Relaxed surfaces of VMg2O3 (P-3m1)

Miller indices refer to the conventional cell with roughly a = 3.0 Å, c = 7.4 Å. A slab's termination, or an adsorbate's site, needn't be the most stable one. Unless it was free, the lattice is the bulk crystal's, which may come from another functional.

A (10-12) slab (24 Mg, 36 O and 12 V atoms), relaxed in r2SCAN:
72
Lattice="5.9202 0 0 2.9601 9.0561 0 0 0 25.2106" pbc="T T F"
O 2.991 0.113 7.344
O 5.951 0.113 7.344
O 2.964 3.055 7.303
O 5.924 3.055 7.303
Mg 1.488 4.535 7.336
Mg 4.448 4.535 7.336
O 2.993 5.995 7.27
O 5.953 5.995 7.27
V 4.507 7.572 7.346
V 7.467 7.572 7.346
Mg 1.494 1.567 7.355
Mg 4.454 1.567 7.355
Mg 2.959 0.103 9.427
Mg 5.92 0.103 9.427
O 1.488 1.586 9.446
O 4.448 1.586 9.446
Mg 2.961 3.067 9.424
Mg 5.921 3.067 9.424
O 4.41 4.534 9.407
O 7.37 4.534 9.407
V 2.892 6.105 9.425
V 5.852 6.105 9.425
O 4.404 7.683 9.447
O 7.364 7.683 9.447
O 2.957 0.102 11.543
O 5.917 0.102 11.543
Mg 1.485 1.593 11.538
Mg 4.445 1.593 11.538
O 2.993 3.058 11.513
O 5.953 3.058 11.513
V 1.551 4.634 11.55
V 4.511 4.634 11.55
O 2.991 6.215 11.582
O 5.951 6.215 11.582
Mg 4.443 7.677 11.555
Mg 7.403 7.677 11.555
O 1.449 1.58 13.629
O 4.41 1.58 13.629
Mg 2.957 0.118 13.656
Mg 5.917 0.118 13.656
V 2.889 3.161 13.66
V 5.85 3.161 13.66
O 4.407 4.736 13.697
O 7.367 4.736 13.697
Mg 2.955 6.201 13.672
Mg 5.915 6.201 13.672
O 4.444 7.693 13.667
O 7.404 7.693 13.667
O 0.036 0.111 15.764
O 2.996 0.111 15.764
V 1.548 1.69 15.786
V 4.508 1.69 15.786
O 2.99 3.261 15.804
O 5.95 3.261 15.804
Mg 4.439 4.727 15.787
Mg 7.399 4.727 15.787
O 2.953 6.209 15.765
O 5.913 6.209 15.765
Mg 4.441 7.692 15.783
Mg 7.401 7.692 15.783
V 2.893 0.222 17.865
V 5.853 0.222 17.865
O 1.448 1.799 17.941
O 4.408 1.799 17.941
Mg 2.952 3.259 17.875
Mg 5.912 3.259 17.875
O 4.436 4.739 17.907
O 7.396 4.739 17.907
Mg 2.946 6.228 17.856
Mg 5.906 6.228 17.856
O 4.409 7.681 17.867
O 7.369 7.681 17.867

A (10-13) slab (48 Mg, 72 O and 24 V atoms), relaxed in r2SCAN with the first 56 atoms held:
144
Lattice="5.9202 0 0 0 21.4808 0 0 0 25.0006" pbc="T T F"
O 1.449 10.417 10.585
O 4.409 10.417 10.585
O 0.031 21.158 10.585
O 2.991 21.158 10.585
Mg 1.483 1.117 10.848
Mg 4.443 1.117 10.848
Mg 2.957 11.858 10.848
Mg 5.917 11.858 10.848
O 2.956 2.578 11.131
O 5.916 2.578 11.131
O 1.484 13.318 11.131
O 4.444 13.318 11.131
Mg 1.483 4.038 11.415
Mg 4.443 4.038 11.415
Mg 2.957 14.778 11.415
Mg 5.917 14.778 11.415
O 0.031 5.478 11.677
O 2.991 5.478 11.677
O 1.449 16.219 11.677
O 4.409 16.219 11.677
V 1.549 7.017 12.023
V 4.509 7.017 12.023
V 2.892 17.757 12.023
V 5.852 17.757 12.023
O 0.031 8.556 12.369
O 2.991 8.556 12.369
O 1.449 19.296 12.369
O 4.409 19.296 12.369
Mg 1.483 9.996 12.631
Mg 4.443 9.996 12.631
Mg 2.957 20.736 12.631
Mg 5.917 20.736 12.631
O 1.484 0.716 12.915
O 4.444 0.716 12.915
O 2.956 11.456 12.915
O 5.916 11.456 12.915
Mg 2.957 2.176 13.198
Mg 5.917 2.176 13.198
Mg 1.483 12.917 13.198
Mg 4.443 12.917 13.198
O 1.449 3.617 13.46
O 4.409 3.617 13.46
O 0.031 14.357 13.46
O 2.991 14.357 13.46
V 2.892 5.155 13.807
V 5.852 5.155 13.807
V 1.549 15.896 13.807
V 4.509 15.896 13.807
O 1.449 6.694 14.153
O 4.409 6.694 14.153
O 0.031 17.434 14.153
O 2.991 17.434 14.153
Mg 2.957 8.134 14.415
Mg 5.917 8.134 14.415
Mg 1.483 18.874 14.415
Mg 4.443 18.874 14.415
Mg 1.474 5.079 7.227
Mg 4.434 5.079 7.227
Mg 0.006 15.819 7.227
Mg 2.966 15.819 7.227
O 2.954 6.417 7.57
O 5.914 6.417 7.57
O 1.486 17.158 7.57
O 4.446 17.158 7.57
Mg 1.484 7.852 7.902
Mg 4.445 7.852 7.902
Mg 2.956 18.592 7.902
Mg 5.916 18.592 7.902
O 0.027 9.237 8.126
O 2.987 9.237 8.126
O 1.453 19.978 8.126
O 4.413 19.978 8.126
V 2.905 0.005 8.496
V 5.866 0.005 8.496
V 1.535 10.746 8.496
V 4.495 10.746 8.496
O 1.453 1.514 8.836
O 4.413 1.514 8.836
O 0.027 12.255 8.836
O 2.987 12.255 8.836
Mg 2.945 2.903 9.033
Mg 5.905 2.903 9.033
Mg 1.495 13.643 9.033
Mg 4.455 13.643 9.033
O 1.477 4.434 9.266
O 4.437 4.434 9.266
O 0.003 15.174 9.266
O 2.963 15.174 9.266
Mg 2.954 5.904 9.623
Mg 5.914 5.904 9.623
Mg 1.487 16.644 9.623
Mg 4.447 16.644 9.623
O 1.446 7.342 9.913
O 4.406 7.342 9.913
O 0.034 18.082 9.913
O 2.994 18.082 9.913
V 2.89 8.88 10.25
V 5.85 8.88 10.25
V 1.55 19.62 10.25
V 4.51 19.62 10.25
O 1.481 9.59 14.682
O 4.441 9.59 14.682
O 2.959 20.331 14.682
O 5.919 20.331 14.682
Mg 1.482 0.29 14.964
Mg 4.442 0.29 14.964
Mg 2.958 11.03 14.964
Mg 5.918 11.03 14.964
O 0.021 1.735 15.267
O 2.981 1.735 15.267
O 1.46 12.476 15.267
O 4.42 12.476 15.267
V 1.516 3.32 15.682
V 4.476 3.32 15.682
V 2.924 14.06 15.682
V 5.884 14.06 15.682
O 0.019 4.848 15.896
O 2.979 4.848 15.896
O 1.461 15.589 15.896
O 4.421 15.589 15.896
Mg 1.48 6.26 16.18
Mg 4.441 6.26 16.18
Mg 0 17 16.18
Mg 2.96 17 16.18
O 2.955 7.725 16.494
O 5.915 7.725 16.494
O 1.485 18.465 16.494
O 4.446 18.465 16.494
Mg 1.476 9.152 16.727
Mg 4.436 9.152 16.727
Mg 0.004 19.892 16.727
Mg 2.964 19.892 16.727
O 0.001 10.603 17.013
O 2.961 10.603 17.013
O 1.479 21.343 17.013
O 4.439 21.343 17.013
V 2.902 1.41 17.298
V 5.862 1.41 17.298
V 1.538 12.15 17.298
V 4.498 12.15 17.298
O 1.429 2.543 17.593
O 4.389 2.543 17.593
O 0.051 13.283 17.593
O 3.012 13.283 17.593
